Relaxed structures from a DFT study of Ta at the Σ5 (310)[001] symmetric tilt grain boundary in fcc Cu

They can include metastable forms and reference structures, such as a clean host or a free molecule. Learned potentials proposed many of the starting structures, and made any amorphous part.

A bicrystal and its third vector (Cu159Ta), relaxed in r2SCAN:
160
Lattice="7.1513 5.6536 0 -7.1513 5.6536 0 0 -0.0001 23.1957" pbc="T T T"
Cu 0.902 0.908 -0.001
Cu -4.468 4.721 -0.001
Cu -0.89 4.721 -0.001
Cu 2.687 4.727 -0.001
Cu -2.679 6.56 -0.001
Cu 0.891 6.562 -0.001
Cu 4.472 6.566 -0.001
Cu -0.894 10.381 -0.001
Cu -2.679 3.142 1.144
Cu 0.898 3.141 1.143
Cu -2.679 8.793 1.144
Cu 0.895 8.794 1.143
Cu -0.888 1.414 1.55
Cu -4.464 7.066 1.556
Cu -0.894 7.066 1.555
Cu 2.682 7.068 1.55
Cu -6.254 5.365 2.088
Cu -2.679 5.365 2.09
Cu 0.897 5.365 2.088
Cu 4.472 5.366 2.086
Cu -4.467 3.705 2.691
Cu -0.891 3.705 2.691
Cu 2.683 3.703 2.694
Cu -0.89 9.357 2.694
Cu 0.899 1.962 3.278
Cu -2.679 7.617 3.282
Cu 0.895 7.615 3.277
Cu 4.472 7.614 3.274
Cu -4.464 5.938 3.813
Cu -0.894 5.938 3.813
Cu 2.684 5.94 3.808
Cu 6.26 5.94 3.808
Cu -2.679 4.243 4.371
Cu 0.894 4.246 4.371
Cu 4.472 4.246 4.361
Cu 0.899 9.9 4.371
Cu -0.892 2.546 4.95
Cu 2.684 2.545 4.954
Cu -0.891 8.198 4.954
Cu 2.686 8.2 4.95
Cu 0.898 0.843 5.514
Cu -2.679 6.494 5.522
Cu 0.895 6.497 5.514
Cu 4.472 6.498 5.514
Cu -4.461 4.808 6.073
Cu -0.897 4.808 6.073
Cu 2.691 4.807 6.056
Cu -0.898 10.46 6.056
Cu -2.679 3.106 6.637
Cu 0.893 3.109 6.628
Cu -2.679 8.756 6.626
Cu 0.9 8.763 6.627
Cu -0.896 1.402 7.205
Cu -4.462 7.062 7.214
Cu -0.896 7.062 7.214
Cu 2.689 7.056 7.205
Cu -6.252 5.367 7.758
Cu -2.679 5.37 7.788
Cu 0.894 5.367 7.758
Cu 4.472 5.355 7.773
Cu -4.458 3.685 8.313
Cu -0.9 3.685 8.313
Cu 2.686 3.696 8.296
Cu -0.893 9.35 8.295
Cu 0.892 1.948 8.871
Cu -2.679 7.621 8.915
Cu 0.901 7.602 8.87
Cu 4.472 7.592 8.896
Cu 2.687 5.93 9.48
Cu 6.257 5.93 9.48
Cu -4.459 5.955 9.51
Cu -0.899 5.955 9.511
Cu 0.883 4.256 9.993
Cu 0.91 9.91 9.993
Cu -2.679 4.227 10.064
Cu 4.472 4.242 10.083
Cu -0.874 2.484 10.446
Cu 2.635 2.558 10.442
Cu 2.667 8.138 10.446
Cu -0.842 8.212 10.442
Cu 0.942 0.939 11.597
Cu -4.509 4.686 11.597
Cu -0.849 4.685 11.597
Cu 2.636 4.778 11.597
Ta -2.679 6.619 11.597
Cu 0.851 6.593 11.597
Cu 4.472 6.578 11.596
Cu -0.843 10.432 11.597
Cu -0.875 2.484 12.748
Cu 2.667 8.138 12.748
Cu 2.635 2.558 12.752
Cu -0.842 8.212 12.752
Cu -2.679 4.227 13.13
Cu 4.472 4.242 13.111
Cu 0.883 4.256 13.201
Cu 0.91 9.91 13.201
Cu 2.687 5.93 13.714
Cu 6.257 5.93 13.714
Cu -4.459 5.954 13.683
Cu -0.899 5.954 13.683
Cu 0.892 1.948 14.323
Cu -2.679 7.621 14.279
Cu 0.901 7.602 14.323
Cu 4.472 7.591 14.298
Cu -4.459 3.685 14.881
Cu -0.9 3.685 14.881
Cu 2.686 3.696 14.898
Cu -0.893 9.349 14.898
Cu -6.252 5.367 15.436
Cu -2.679 5.369 15.405
Cu 0.894 5.367 15.436
Cu 4.472 5.355 15.421
Cu -0.896 1.402 15.988
Cu -4.462 7.062 15.98
Cu -0.897 7.062 15.98
Cu 2.689 7.056 15.988
Cu -2.679 3.106 16.557
Cu 0.893 3.109 16.566
Cu -2.679 8.756 16.567
Cu 0.9 8.762 16.566
Cu -4.461 4.808 17.121
Cu -0.897 4.808 17.121
Cu 2.691 4.806 17.138
Cu -0.898 10.46 17.138
Cu 0.898 0.843 17.679
Cu -2.679 6.494 17.672
Cu 0.895 6.496 17.679
Cu 4.472 6.498 17.68
Cu -0.893 2.546 18.244
Cu 2.684 2.544 18.24
Cu -0.891 8.198 18.24
Cu 2.686 8.199 18.244
Cu -2.679 4.243 18.822
Cu 0.894 4.246 18.823
Cu 4.472 4.246 18.832
Cu 0.899 9.899 18.823
Cu -4.464 5.938 19.381
Cu -0.894 5.938 19.381
Cu 2.684 5.939 19.386
Cu 6.26 5.939 19.386
Cu 0.899 1.961 19.916
Cu -2.679 7.617 19.912
Cu 0.895 7.615 19.916
Cu 4.472 7.614 19.92
Cu -4.467 3.705 20.503
Cu -0.891 3.705 20.503
Cu 2.683 3.703 20.499
Cu -0.89 9.356 20.499
Cu -6.255 5.365 21.106
Cu -2.679 5.365 21.103
Cu 0.896 5.365 21.106
Cu 4.472 5.365 21.107
Cu -0.888 1.414 21.644
Cu -4.464 7.066 21.638
Cu -0.894 7.066 21.638
Cu 2.682 7.068 21.644
Cu -2.679 3.142 22.05
Cu 0.898 3.14 22.05
Cu -2.679 8.793 22.05
Cu 0.895 8.794 22.05

A bicrystal and its third vector (Cu79Ta), relaxed in r2SCAN:
80
Lattice="3.5757 5.6536 0 -3.5757 5.6536 0 0.0001 0.0001 23.2183" pbc="T T T"
Cu -0.894 4.724 0.001
Cu 2.685 4.724 0.001
Cu -2.68 6.562 0.001
Cu 0.896 6.561 0.001
Cu 0.896 3.144 1.144
Cu 0.896 8.796 1.145
Cu -0.892 1.417 1.552
Cu -0.892 7.07 1.552
Cu -2.68 5.367 2.091
Cu 0.896 5.367 2.086
Cu -0.891 3.705 2.695
Cu -0.893 9.358 2.695
Cu 0.896 1.964 3.278
Cu 0.896 7.618 3.281
Cu -0.892 5.942 3.81
Cu 2.684 5.942 3.81
Cu -2.68 4.246 4.367
Cu 0.896 4.252 4.366
Cu -0.89 2.548 4.955
Cu -0.894 8.201 4.955
Cu -2.68 6.496 5.517
Cu 0.896 6.501 5.52
Cu -0.89 4.81 6.063
Cu 2.682 4.81 6.063
Cu 0.896 3.103 6.635
Cu 0.896 8.769 6.624
Cu -0.887 1.404 7.212
Cu -0.897 7.058 7.212
Cu -2.679 5.373 7.771
Cu 0.896 5.357 7.766
Cu -0.891 3.693 8.303
Cu -0.893 9.347 8.303
Cu 0.896 7.621 8.844
Cu 0.896 1.932 8.928
Cu -0.852 5.948 9.513
Cu 2.644 5.948 9.512
Cu 0.896 4.199 10.039
Cu -2.679 4.304 10.017
Cu -0.958 2.535 10.448
Cu -0.825 8.19 10.448
Cu -0.876 4.706 11.61
Cu 2.668 4.706 11.61
Ta -2.679 6.639 11.61
Cu 0.896 6.556 11.61
Cu -0.959 2.535 12.772
Cu -0.825 8.189 12.772
Cu 0.896 4.199 13.181
Cu -2.68 4.304 13.203
Cu -0.852 5.948 13.708
Cu 2.644 5.948 13.708
Cu 0.896 1.932 14.292
Cu 0.896 7.621 14.376
Cu -0.891 3.693 14.917
Cu -0.893 9.347 14.918
Cu -2.68 5.373 15.45
Cu 0.896 5.357 15.454
Cu -0.887 1.404 16.009
Cu -0.897 7.058 16.009
Cu 0.896 3.103 16.586
Cu 0.896 8.769 16.597
Cu -0.89 4.81 17.157
Cu 2.682 4.81 17.157
Cu -2.68 6.496 17.704
Cu 0.896 6.501 17.701
Cu -0.89 2.548 18.265
Cu -0.894 8.201 18.265
Cu -2.68 4.246 18.853
Cu 0.896 4.252 18.854
Cu -0.892 5.942 19.411
Cu 2.684 5.942 19.411
Cu 0.896 1.964 19.942
Cu 0.896 7.618 19.94
Cu -0.891 3.705 20.525
Cu -0.893 9.359 20.526
Cu -2.68 5.367 21.129
Cu 0.896 5.368 21.134
Cu -0.892 1.417 21.668
Cu -0.892 7.07 21.668
Cu 0.896 3.144 22.076
Cu 0.896 8.796 22.076

A bicrystal and its third vector (Cu39Ta), relaxed in r2SCAN:
{"group": "Pmm2", "cell": {"a": 3.576, "b": 23.312, "c": 5.654}, "sites": [["Cu", "1a", 0, 0, 0.1645], ["Cu", "1b", 0, 0.5, 0.1716], ["Cu", "1c", 0.5, 0, 0.8392], ["Cu", "2g", 0, 0.0667, 0.7495], ["Cu", "2g", 0, 0.1159, 0.3449], ["Cu", "2g", 0, 0.1638, 0.9489], ["Cu", "2g", 0, 0.2131, 0.549], ["Cu", "2g", 0, 0.2607, 0.1483], ["Cu", "2g", 0, 0.31, 0.7512], ["Cu", "2g", 0, 0.3566, 0.3463], ["Cu", "2g", 0, 0.4091, 0.9485], ["Cu", "2g", 0, 0.4493, 0.5474], ["Cu", "2h", 0.5, 0.0492, 0.4443], ["Cu", "2h", 0.5, 0.0896, 0.0506], ["Cu", "2h", 0.5, 0.141, 0.6522], ["Cu", "2h", 0.5, 0.1876, 0.2478], ["Cu", "2h", 0.5, 0.2372, 0.8498], ["Cu", "2h", 0.5, 0.2849, 0.4495], ["Cu", "2h", 0.5, 0.3339, 0.0505], ["Cu", "2h", 0.5, 0.3823, 0.6542], ["Cu", "2h", 0.5, 0.4312, 0.2463], ["Ta", "1d", 0.5, 0.5, 0.8267]]}
